Relaxed structures: Pm-3m Mg3NF3(100) on Immm LiC(011)

4 cells of Mg3NF3(100) on 5 of LiC(011), with [010] along [11-1]; the film is strained by −4.0% and −4.2% in the plane and +2.4% along its normal. The learned potential PET-MAD placed the film on the substrate, for up to three pairs of terminations. DFT then relaxed up to 6 Å on each side of the interface, with the rest of the substrate held and the rest of the film rigid, and the same atoms of each slab alone.

The interface (60 C, 60 F, 60 Li, 60 Mg and 20 N atoms), relaxed in r2SCAN+rVV10:
260
Lattice="1.7909 3.5901 0 -14.3271 7.1802 0 0 0 56" pbc="T T F"
Li -0.001 1.251 7.316
Li -8.955 4.841 7.316
Li -5.373 4.841 7.316
Li -1.791 4.841 7.316
Li -10.746 8.431 7.316
C -3.583 3.341 7.696
C -0.001 3.341 7.696
C -12.538 6.932 7.696
C -8.956 6.932 7.696
C -5.374 6.931 7.696
C -7.163 4.223 8.579
C -3.581 4.223 8.579
C 0.001 4.223 8.579
C -12.535 7.813 8.579
C -8.954 7.813 8.579
Li -5.369 2.765 9.058
Li -1.788 2.765 9.058
Li -10.742 6.355 9.058
Li -7.16 6.355 9.058
Li -12.533 9.945 9.058
Li -7.165 4.46 10.77
Li -3.583 4.46 10.77
Li -0.002 4.46 10.77
Li -12.538 8.05 10.77
Li -8.956 8.05 10.77
C -5.376 3.019 11.249
C -1.795 3.019 11.249
C -10.749 6.609 11.249
C -7.167 6.609 11.249
C -12.54 10.199 11.249
C 0 0.268 12.173
C -5.373 3.858 12.173
C -1.791 3.858 12.173
C -10.745 7.448 12.173
C -7.164 7.448 12.173
Li -3.582 2.406 12.64
Li 0 2.406 12.64
Li -8.954 5.997 12.64
Li -5.373 5.997 12.64
Li -10.745 9.587 12.64
Li 0 0.515 14.348
Li -5.373 4.105 14.348
Li -1.791 4.105 14.348
Li -10.745 7.695 14.348
Li -7.164 7.695 14.348
C -3.582 2.654 14.815
C 0 2.654 14.815
C -8.954 6.244 14.815
C -5.373 6.244 14.815
C -10.745 9.834 14.815
C -3.582 3.493 15.744
C 0 3.493 15.744
C -12.536 7.083 15.744
C -8.954 7.083 15.744
C -5.373 7.083 15.744
Li -1.791 2.041 16.211
Li -10.745 5.632 16.211
Li -7.164 5.631 16.211
Li -3.582 5.631 16.211
Li -12.536 9.222 16.211
Li -7.164 3.74 17.92
Li -3.582 3.74 17.92
Li 0 3.74 17.92
Li -12.536 7.33 17.92
Li -8.954 7.33 17.92
C -1.791 2.288 18.387
C -10.745 5.878 18.387
C -7.164 5.878 18.387
C -3.582 5.878 18.387
C -12.536 9.469 18.387
C -5.373 3.127 19.316
C -1.791 3.127 19.316
C -10.745 6.718 19.316
C -7.164 6.717 19.316
C -12.536 10.308 19.316
Li 0 1.676 19.783
Li -8.954 5.266 19.783
Li -5.373 5.266 19.783
Li -1.791 5.266 19.783
Li -10.745 8.856 19.783
Li -5.373 3.374 21.491
Li -1.791 3.374 21.491
Li -10.745 6.965 21.491
Li -7.164 6.965 21.491
Li -12.536 10.555 21.491
C -3.582 1.923 21.958
C 0 1.923 21.958
C -8.954 5.513 21.958
C -5.373 5.513 21.958
C -10.745 9.104 21.958
C -3.611 2.79 22.859
C -0.003 2.758 22.892
C -8.983 6.291 22.934
C -12.5 6.362 22.866
C -5.342 6.363 22.878
Li -12.55 8.457 23.276
Li -1.83 1.35 23.402
Li -3.566 4.916 23.401
Li -7.097 4.958 23.392
Li -8.986 8.418 23.401
Li -12.533 6.492 24.944
Li -3.53 2.97 25.051
Li -9.074 6.357 25.081
Li -5.344 6.522 25.103
Li 0.068 2.894 25.182
C -12.493 8.54 25.368
C -1.871 1.683 25.564
C -7.076 5.27 25.641
C -3.506 5.181 25.658
C -8.995 8.548 25.68
C -12.374 9.456 26.202
C -10.96 5.893 26.493
C -7.723 4.845 26.624
C -3.307 5.96 26.62
C -1.341 1.381 26.653
Li -10.836 8.046 26.814
Li -13.733 7.717 26.948
Li -5.336 4.566 27.137
Li -7.715 7.228 27.083
Li -1.619 4.288 27.265
F -10.767 8.181 28.728
Mg -11.623 6.36 28.845
F -13.451 7.387 28.791
Mg -1.028 1.079 28.878
F -2.923 1.801 28.889
Mg -4.646 2.724 28.935
F -0.187 2.898 28.933
F -6.266 3.849 28.928
F -3.716 4.503 28.92
Mg -8.025 4.726 28.938
F -7.216 6.559 28.854
F -9.832 5.515 28.982
Mg -13.5 7.325 30.939
N -0.969 1.033 31.021
Mg -0.077 2.829 31.005
Mg -9.9 5.537 31.033
N -11.706 6.422 30.985
Mg -10.813 8.219 31.02
F -12.597 9.116 30.971
Mg -2.776 1.903 31.064
N -4.571 2.791 31.07
Mg -6.327 3.736 31.088
F -1.883 3.701 31.088
Mg -3.67 4.584 31.062
N -8.095 4.658 31.068
F -5.439 5.534 31.06
Mg -7.215 6.461 31.075
F -9.013 7.337 31.074
Mg -0.948 1.025 33.174
F -2.754 1.914 33.194
Mg -4.55 2.804 33.204
F -0.056 2.821 33.181
F -6.335 3.73 33.208
Mg -8.122 4.648 33.203
F -3.664 4.605 33.204
F -9.922 5.537 33.182
Mg -11.719 6.426 33.172
F -7.226 6.442 33.201
F -13.492 7.315 33.17
F -10.818 8.219 33.16
N -0.962 1.034 35.337
Mg -2.753 1.931 35.337
N -4.544 2.829 35.337
Mg -0.067 2.829 35.337
Mg -6.335 3.726 35.337
F -1.858 3.726 35.337
N -8.126 4.624 35.337
Mg -3.649 4.624 35.337
Mg -9.917 5.521 35.337
F -5.44 5.521 35.337
N -11.708 6.419 35.337
Mg -7.23 6.419 35.337
Mg -13.499 7.316 35.337
F -9.021 7.316 35.337
Mg -10.812 8.214 35.337
F -12.603 9.111 35.337
Mg -0.962 1.034 37.478
F -2.753 1.931 37.478
Mg -4.544 2.829 37.478
F -0.067 2.829 37.478
F -6.335 3.726 37.478
Mg -8.126 4.624 37.478
F -3.649 4.624 37.478
F -9.917 5.521 37.478
Mg -11.708 6.419 37.478
F -7.23 6.419 37.478
F -13.499 7.316 37.478
F -10.812 8.214 37.478
N -0.962 1.034 39.619
Mg -2.753 1.931 39.619
N -4.544 2.829 39.619
Mg -0.067 2.829 39.619
Mg -6.335 3.726 39.619
F -1.858 3.726 39.619
N -8.126 4.624 39.619
Mg -3.649 4.624 39.619
Mg -9.917 5.521 39.619
F -5.44 5.521 39.619
N -11.708 6.419 39.619
Mg -7.23 6.419 39.619
Mg -13.499 7.316 39.619
F -9.021 7.316 39.619
Mg -10.812 8.214 39.619
F -12.603 9.111 39.619
Mg -0.962 1.034 41.76
F -2.753 1.931 41.76
Mg -4.544 2.829 41.76
F -0.067 2.829 41.76
F -6.335 3.726 41.76
Mg -8.126 4.624 41.76
F -3.649 4.624 41.76
F -9.917 5.521 41.76
Mg -11.708 6.419 41.76
F -7.23 6.419 41.76
F -13.499 7.316 41.76
F -10.812 8.214 41.76
N -0.965 1.033 43.9
Mg -2.756 1.93 43.91
N -4.547 2.828 43.9
Mg -0.07 2.829 43.911
Mg -6.337 3.725 43.91
F -1.858 3.726 43.89
N -8.128 4.623 43.9
Mg -3.652 4.624 43.911
Mg -9.919 5.52 43.91
F -5.44 5.522 43.89
N -11.71 6.418 43.9
Mg -7.233 6.419 43.911
Mg -13.501 7.315 43.91
F -9.021 7.317 43.89
Mg -10.815 8.214 43.911
F -12.603 9.112 43.89
F -2.756 1.929 46.049
F -0.071 2.827 46.05
F -6.338 3.724 46.049
F -3.653 4.622 46.05
F -9.92 5.519 46.049
F -7.235 6.417 46.05
F -13.502 7.314 46.049
F -10.817 8.212 46.05
Mg -0.964 1.032 46.058
Mg -4.546 2.827 46.058
Mg -8.127 4.622 46.058
Mg -11.709 6.417 46.058
N -0.968 1.032 48.168
N -4.549 2.827 48.168
N -8.131 4.622 48.168
N -11.713 6.417 48.168
Mg -2.759 1.929 48.286
Mg -0.074 2.828 48.279
Mg -6.341 3.724 48.286
Mg -3.655 4.623 48.279
Mg -9.923 5.519 48.286
Mg -7.237 6.418 48.279
Mg -13.505 7.314 48.286
Mg -10.819 8.213 48.279
F -1.863 3.723 48.705
F -5.445 5.518 48.705
F -9.027 7.313 48.705
F -12.608 9.108 48.705

The strained slab of Pm-3m Mg3NF3(100) alone (60 F, 60 Mg and 20 N atoms), relaxed in r2SCAN+rVV10:
140
Lattice="1.7909 3.5901 0 -14.3271 7.1802 0 0 0 33.6" pbc="T T F"
F -2.752 1.932 6.862
F -0.067 2.828 6.865
F -6.334 3.727 6.862
F -3.649 4.623 6.865
F -9.916 5.523 6.862
F -7.23 6.418 6.865
F -13.498 7.318 6.862
F -10.812 8.213 6.865
Mg -0.962 1.033 6.971
Mg -4.544 2.828 6.971
Mg -8.126 4.623 6.971
Mg -11.707 6.418 6.971
Mg -2.753 1.931 9.038
Mg -0.066 2.829 9.037
Mg -6.334 3.726 9.038
Mg -3.648 4.624 9.037
Mg -9.916 5.521 9.038
Mg -7.23 6.419 9.037
Mg -13.498 7.316 9.038
Mg -10.812 8.214 9.037
N -0.962 1.034 9.051
N -4.543 2.829 9.051
F -1.857 3.726 9.066
N -8.125 4.624 9.051
F -5.439 5.521 9.065
N -11.707 6.419 9.051
F -9.021 7.316 9.066
F -12.603 9.111 9.066
Mg -0.961 1.034 11.196
F -2.752 1.931 11.19
Mg -4.543 2.829 11.196
F -0.066 2.829 11.19
F -6.334 3.726 11.19
Mg -8.124 4.624 11.196
F -3.647 4.624 11.19
F -9.915 5.521 11.19
Mg -11.706 6.419 11.196
F -7.229 6.419 11.19
F -13.497 7.316 11.19
F -10.811 8.214 11.19
N -0.96 1.034 13.339
Mg -2.751 1.932 13.339
N -4.542 2.829 13.339
Mg -0.065 2.829 13.339
Mg -6.333 3.727 13.339
F -1.855 3.727 13.339
N -8.124 4.624 13.339
Mg -3.646 4.624 13.339
Mg -9.914 5.522 13.339
F -5.437 5.522 13.339
N -11.705 6.419 13.339
Mg -7.228 6.419 13.339
Mg -13.496 7.317 13.339
F -9.019 7.317 13.339
Mg -10.81 8.214 13.339
F -12.601 9.112 13.339
Mg -0.96 1.034 15.48
F -2.751 1.932 15.48
Mg -4.542 2.829 15.48
F -0.065 2.829 15.48
F -6.333 3.727 15.48
Mg -8.124 4.624 15.48
F -3.646 4.624 15.48
F -9.914 5.522 15.48
Mg -11.705 6.419 15.48
F -7.228 6.419 15.48
F -13.496 7.317 15.48
F -10.81 8.214 15.48
N -0.96 1.034 17.621
Mg -2.751 1.932 17.621
N -4.542 2.829 17.621
Mg -0.065 2.829 17.621
Mg -6.333 3.727 17.621
F -1.855 3.727 17.621
N -8.124 4.624 17.621
Mg -3.646 4.624 17.621
Mg -9.914 5.522 17.621
F -5.437 5.522 17.621
N -11.705 6.419 17.621
Mg -7.228 6.419 17.621
Mg -13.496 7.317 17.621
F -9.019 7.317 17.621
Mg -10.81 8.214 17.621
F -12.601 9.112 17.621
Mg -0.96 1.034 19.762
F -2.751 1.932 19.762
Mg -4.542 2.829 19.762
F -0.065 2.829 19.762
F -6.333 3.727 19.762
Mg -8.124 4.624 19.762
F -3.646 4.624 19.762
F -9.914 5.522 19.762
Mg -11.705 6.419 19.762
F -7.228 6.419 19.762
F -13.496 7.317 19.762
F -10.81 8.214 19.762
N -0.962 1.033 21.902
Mg -2.753 1.931 21.912
N -4.544 2.828 21.902
Mg -0.067 2.829 21.913
Mg -6.335 3.726 21.912
F -1.856 3.727 21.892
N -8.126 4.623 21.902
Mg -3.649 4.624 21.913
Mg -9.917 5.521 21.912
F -5.437 5.522 21.892
N -11.708 6.418 21.902
Mg -7.231 6.42 21.913
Mg -13.499 7.316 21.912
F -9.019 7.317 21.892
Mg -10.813 8.214 21.913
F -12.601 9.112 21.892
Mg -0.962 1.033 24.06
F -2.754 1.929 24.051
Mg -4.543 2.828 24.06
F -0.069 2.828 24.052
F -6.336 3.724 24.051
Mg -8.125 4.623 24.06
F -3.651 4.623 24.052
F -9.918 5.52 24.051
Mg -11.707 6.418 24.06
F -7.232 6.418 24.052
F -13.5 7.315 24.051
F -10.814 8.213 24.052
N -0.965 1.033 26.17
N -4.547 2.828 26.17
N -8.129 4.623 26.17
N -11.711 6.418 26.17
Mg -2.757 1.929 26.288
Mg -0.071 2.829 26.281
Mg -6.339 3.724 26.288
Mg -3.653 4.624 26.281
Mg -9.92 5.519 26.288
Mg -7.235 6.419 26.281
Mg -13.502 7.314 26.288
Mg -10.817 8.214 26.281
F -1.861 3.724 26.707
F -5.442 5.519 26.707
F -9.024 7.314 26.707
F -12.606 9.109 26.707

The interface (60 C, 60 F, 60 Li, 60 Mg and 20 N atoms), relaxed in r2SCAN+rVV10:
260
Lattice="1.7909 3.5901 0 -14.3271 7.1802 0 0 0 56" pbc="T T F"
Li -0.001 1.251 7.355
Li -8.955 4.841 7.355
Li -5.373 4.841 7.355
Li -1.791 4.841 7.355
Li -10.746 8.431 7.355
C -3.583 3.341 7.735
C -0.001 3.341 7.735
C -12.538 6.932 7.735
C -8.956 6.932 7.735
C -5.374 6.931 7.735
C -7.163 4.223 8.617
C -3.581 4.223 8.617
C 0.001 4.223 8.617
C -12.535 7.813 8.617
C -8.954 7.813 8.617
Li -5.369 2.765 9.097
Li -1.788 2.765 9.097
Li -10.742 6.355 9.097
Li -7.16 6.355 9.097
Li -12.533 9.945 9.097
Li -7.165 4.46 10.809
Li -3.583 4.46 10.809
Li -0.002 4.46 10.809
Li -12.538 8.05 10.809
Li -8.956 8.05 10.809
C -5.376 3.019 11.288
C -1.795 3.019 11.288
C -10.749 6.609 11.288
C -7.167 6.609 11.288
C -12.54 10.199 11.288
C 0 0.268 12.211
C -5.373 3.858 12.211
C -1.791 3.858 12.211
C -10.745 7.448 12.211
C -7.164 7.448 12.211
Li -3.582 2.406 12.679
Li 0 2.406 12.679
Li -8.954 5.997 12.679
Li -5.373 5.997 12.679
Li -10.745 9.587 12.679
Li 0 0.515 14.387
Li -5.373 4.105 14.387
Li -1.791 4.105 14.387
Li -10.745 7.695 14.387
Li -7.164 7.695 14.387
C -3.582 2.654 14.854
C 0 2.654 14.854
C -8.954 6.244 14.854
C -5.373 6.244 14.854
C -10.745 9.834 14.854
C -3.582 3.493 15.783
C 0 3.493 15.783
C -12.536 7.083 15.783
C -8.954 7.083 15.783
C -5.373 7.083 15.783
Li -1.791 2.041 16.25
Li -10.745 5.632 16.25
Li -7.164 5.631 16.25
Li -3.582 5.631 16.25
Li -12.536 9.222 16.25
Li -7.164 3.74 17.958
Li -3.582 3.74 17.958
Li 0 3.74 17.958
Li -12.536 7.33 17.958
Li -8.954 7.33 17.958
C -1.791 2.288 18.425
C -10.745 5.878 18.425
C -7.164 5.878 18.425
C -3.582 5.878 18.425
C -12.536 9.469 18.425
C -5.373 3.127 19.355
C -1.791 3.127 19.355
C -10.745 6.718 19.355
C -7.164 6.717 19.355
C -12.536 10.308 19.355
Li 0 1.676 19.822
Li -8.954 5.266 19.822
Li -5.373 5.266 19.822
Li -1.791 5.266 19.822
Li -10.745 8.856 19.822
Li -5.373 3.374 21.53
Li -1.791 3.374 21.53
Li -10.745 6.965 21.53
Li -7.164 6.965 21.53
Li -12.536 10.555 21.53
C -3.582 1.923 21.997
C 0 1.923 21.997
C -8.954 5.513 21.997
C -5.373 5.513 21.997
C -10.745 9.104 21.997
C -3.579 2.766 22.927
C 0.034 2.801 22.887
C -5.45 6.338 22.93
C -12.518 6.372 22.901
C -8.936 6.29 22.971
Li -12.529 8.492 23.349
Li -1.775 1.392 23.381
Li -8.953 8.416 23.358
Li -7.179 4.833 23.471
Li -3.603 4.964 23.466
Li 0.113 3.152 25.026
Li -12.524 6.557 25.019
Li -8.923 6.423 25.109
Li -5.501 6.37 25.082
Li -3.48 3.079 25.316
C -1.596 1.755 25.547
C -8.988 8.576 25.488
C -12.433 8.652 25.521
C -3.631 5.363 25.647
C -7.2 4.901 25.833
C -12.517 9.678 26.229
C -1.442 2.535 26.515
C -10.949 5.738 26.466
C -7.3 5.871 26.626
Li 0.183 0.947 26.719
C -2.967 5.367 26.706
Li -10.842 7.868 26.683
Li -7.407 8.041 27.147
Li -0.995 4.541 27.18
Li -6.192 3.304 27.265
F -10.495 7.576 28.624
Mg -11.382 5.773 28.743
Mg -2.509 5.645 28.976
F 0.274 2.019 29.15
Mg -1.578 2.901 29.095
F -3.398 3.845 29.23
N -0.682 4.702 29.235
N -9.632 4.834 29.278
Mg -8.716 6.618 29.332
N -4.295 6.633 29.289
Mg 1.146 3.819 29.442
N -13.112 6.58 29.433
Mg -5.141 4.81 29.467
Mg -12.232 8.379 29.477
Mg -6.062 7.521 29.555
F -6.946 5.72 29.651
F -1.57 2.954 31.45
Mg -0.736 4.778 31.417
F 1.115 3.875 31.475
F -5.121 4.794 31.502
F -2.484 5.679 31.501
F -8.795 6.644 31.456
Mg -4.206 6.581 31.537
F -6.054 7.511 31.549
F -12.289 8.397 31.539
Mg -7.911 8.445 31.513
Mg -11.342 10.168 31.547
F -9.616 9.298 31.659
F 0.219 2.102 33.637
Mg -1.572 2.99 33.602
Mg 1.108 3.9 33.642
N -0.681 4.787 33.634
F -6.938 5.699 33.646
F -3.367 3.898 33.659
Mg -5.146 4.799 33.696
Mg -2.457 5.686 33.656
Mg -8.736 6.603 33.678
N -4.253 6.595 33.664
F -10.523 7.497 33.725
Mg -6.048 7.497 33.661
Mg -12.318 8.396 33.697
N -7.831 8.393 33.671
Mg -9.63 9.293 33.698
N -11.425 10.193 33.684
F -1.57 3.005 35.815
F 1.116 3.903 35.815
F -5.152 4.8 35.815
Mg -0.675 4.8 35.815
F -2.466 5.698 35.815
F -8.734 6.596 35.815
Mg -4.257 6.596 35.815
F -6.048 7.493 35.815
F -12.316 8.39 35.815
Mg -7.838 8.39 35.815
F -9.629 9.288 35.815
Mg -11.42 10.186 35.815
F 0.221 2.108 37.956
Mg -1.57 3.005 37.956
F -3.361 3.903 37.956
Mg 1.116 3.903 37.956
Mg -5.152 4.8 37.956
N -0.675 4.8 37.956
F -6.943 5.698 37.956
Mg -2.466 5.698 37.956
Mg -8.734 6.596 37.956
N -4.257 6.596 37.956
F -10.525 7.493 37.956
Mg -6.048 7.493 37.956
Mg -12.316 8.39 37.956
N -7.838 8.39 37.956
Mg -9.629 9.288 37.956
N -11.42 10.186 37.956
F -1.57 3.005 40.097
F 1.116 3.903 40.097
F -5.152 4.8 40.097
Mg -0.675 4.8 40.097
F -2.466 5.698 40.097
F -8.734 6.596 40.097
Mg -4.257 6.596 40.097
F -6.048 7.493 40.097
F -12.316 8.39 40.097
Mg -7.838 8.39 40.097
F -9.629 9.288 40.097
Mg -11.42 10.186 40.097
F 0.221 2.108 42.238
Mg -1.57 3.005 42.238
F -3.361 3.903 42.238
Mg 1.116 3.903 42.238
Mg -5.152 4.8 42.238
N -0.675 4.8 42.238
F -6.943 5.698 42.238
Mg -2.466 5.698 42.238
Mg -8.734 6.596 42.238
N -4.257 6.596 42.238
F -10.525 7.493 42.238
Mg -6.048 7.493 42.238
Mg -12.316 8.39 42.238
N -7.838 8.39 42.238
Mg -9.629 9.288 42.238
N -11.42 10.186 42.238
F -1.572 3.005 44.378
F 1.115 3.902 44.378
F -5.154 4.8 44.378
Mg -0.676 4.8 44.379
F -2.467 5.697 44.378
F -8.736 6.595 44.378
Mg -4.258 6.595 44.379
F -6.049 7.492 44.378
F -12.318 8.39 44.378
Mg -7.84 8.39 44.379
F -9.631 9.287 44.378
Mg -11.422 10.185 44.379
F 0.217 2.107 46.5
Mg -1.574 3.005 46.538
F -3.364 3.902 46.5
Mg 1.112 3.901 46.54
Mg -5.155 4.8 46.538
N -0.678 4.799 46.514
F -6.946 5.697 46.5
Mg -2.469 5.696 46.54
Mg -8.737 6.595 46.538
N -4.26 6.594 46.514
F -10.528 7.492 46.5
Mg -6.051 7.491 46.54
Mg -12.319 8.39 46.538
N -7.842 8.389 46.514
Mg -9.633 9.286 46.54
N -11.424 10.184 46.514
Mg -0.679 4.799 48.609
Mg -4.26 6.594 48.609
Mg -7.842 8.389 48.609
Mg -11.424 10.184 48.609
F -1.575 3.005 48.68
F 1.111 3.901 48.684
F -5.156 4.8 48.68
F -2.47 5.697 48.684
F -8.738 6.595 48.68
F -6.052 7.492 48.684
F -12.32 8.39 48.68
F -9.634 9.287 48.684

The strained slab of Pm-3m Mg3NF3(100) alone (60 F, 60 Mg and 20 N atoms), relaxed in r2SCAN+rVV10:
140
Lattice="1.7909 3.5901 0 -14.3271 7.1802 0 0 0 33.6" pbc="T T F"
F 0.22 2.111 6.967
F -3.361 3.906 6.967
F -6.943 5.701 6.967
F -10.525 7.496 6.967
Mg -1.57 3.009 7.337
Mg 1.116 3.906 7.331
Mg -5.152 4.804 7.337
Mg -2.466 5.701 7.331
Mg -8.734 6.599 7.337
Mg -6.048 7.496 7.331
Mg -12.316 8.394 7.337
Mg -9.629 9.291 7.331
N -0.675 4.804 7.422
N -4.256 6.599 7.422
N -7.838 8.394 7.422
N -11.42 10.189 7.422
F -1.57 3.008 9.53
F 1.116 3.907 9.531
F -5.152 4.803 9.53
Mg -0.675 4.804 9.535
F -2.466 5.702 9.531
F -8.733 6.598 9.53
Mg -4.257 6.599 9.535
F -6.048 7.497 9.531
F -12.315 8.393 9.53
Mg -7.839 8.394 9.535
F -9.63 9.292 9.531
Mg -11.421 10.189 9.535
F 0.22 2.111 11.682
Mg -1.571 3.009 11.684
F -3.362 3.906 11.682
Mg 1.116 3.906 11.683
Mg -5.152 4.804 11.684
N -0.675 4.804 11.688
F -6.943 5.701 11.682
Mg -2.466 5.701 11.683
Mg -8.734 6.599 11.684
N -4.257 6.599 11.688
F -10.525 7.497 11.682
Mg -6.048 7.496 11.683
Mg -12.316 8.394 11.684
N -7.839 8.394 11.688
Mg -9.63 9.291 11.683
N -11.42 10.189 11.688
F -1.571 3.009 13.837
F 1.116 3.906 13.837
F -5.152 4.804 13.837
Mg -0.675 4.804 13.837
F -2.466 5.701 13.837
F -8.734 6.599 13.837
Mg -4.257 6.599 13.837
F -6.048 7.497 13.837
F -12.316 8.394 13.837
Mg -7.839 8.394 13.837
F -9.63 9.291 13.837
Mg -11.42 10.189 13.837
F 0.22 2.111 15.978
Mg -1.571 3.009 15.978
F -3.361 3.906 15.978
Mg 1.116 3.906 15.978
Mg -5.152 4.804 15.978
N -0.675 4.804 15.978
F -6.943 5.701 15.978
Mg -2.466 5.701 15.978
Mg -8.734 6.599 15.978
N -4.257 6.599 15.978
F -10.525 7.497 15.978
Mg -6.048 7.497 15.978
Mg -12.316 8.394 15.978
N -7.839 8.394 15.978
Mg -9.63 9.291 15.978
N -11.42 10.189 15.978
F -1.571 3.009 18.119
F 1.116 3.906 18.119
F -5.152 4.804 18.119
Mg -0.675 4.804 18.119
F -2.466 5.701 18.119
F -8.734 6.599 18.119
Mg -4.257 6.599 18.119
F -6.048 7.497 18.119
F -12.316 8.394 18.119
Mg -7.839 8.394 18.119
F -9.63 9.291 18.119
Mg -11.42 10.189 18.119
F 0.22 2.111 20.26
Mg -1.571 3.009 20.26
F -3.361 3.906 20.26
Mg 1.116 3.906 20.26
Mg -5.152 4.804 20.26
N -0.675 4.804 20.26
F -6.943 5.701 20.26
Mg -2.466 5.701 20.26
Mg -8.734 6.599 20.26
N -4.257 6.599 20.26
F -10.525 7.497 20.26
Mg -6.048 7.497 20.26
Mg -12.316 8.394 20.26
N -7.839 8.394 20.26
Mg -9.63 9.291 20.26
N -11.42 10.189 20.26
F -1.573 3.009 22.4
F 1.114 3.905 22.4
F -5.154 4.803 22.4
Mg -0.677 4.803 22.401
F -2.467 5.7 22.4
F -8.736 6.598 22.4
Mg -4.258 6.598 22.401
F -6.049 7.495 22.4
F -12.318 8.394 22.4
Mg -7.84 8.393 22.401
F -9.631 9.29 22.4
Mg -11.422 10.188 22.401
F 0.217 2.11 24.522
F -3.364 3.905 24.522
N -0.678 4.803 24.536
F -6.946 5.7 24.522
N -4.26 6.598 24.536
F -10.528 7.495 24.522
N -7.842 8.393 24.536
N -11.424 10.188 24.536
Mg -1.574 3.008 24.56
Mg 1.112 3.905 24.562
Mg -5.156 4.803 24.56
Mg -2.47 5.7 24.562
Mg -8.737 6.598 24.56
Mg -6.051 7.495 24.562
Mg -12.319 8.393 24.56
Mg -9.633 9.29 24.562
Mg -0.679 4.803 26.631
Mg -4.261 6.598 26.631
Mg -7.842 8.393 26.631
Mg -11.424 10.188 26.631
F -1.575 3.008 26.702
F 1.111 3.905 26.706
F -5.157 4.803 26.702
F -2.471 5.7 26.706
F -8.738 6.598 26.702
F -6.053 7.495 26.706
F -12.32 8.393 26.702
F -9.634 9.29 26.706
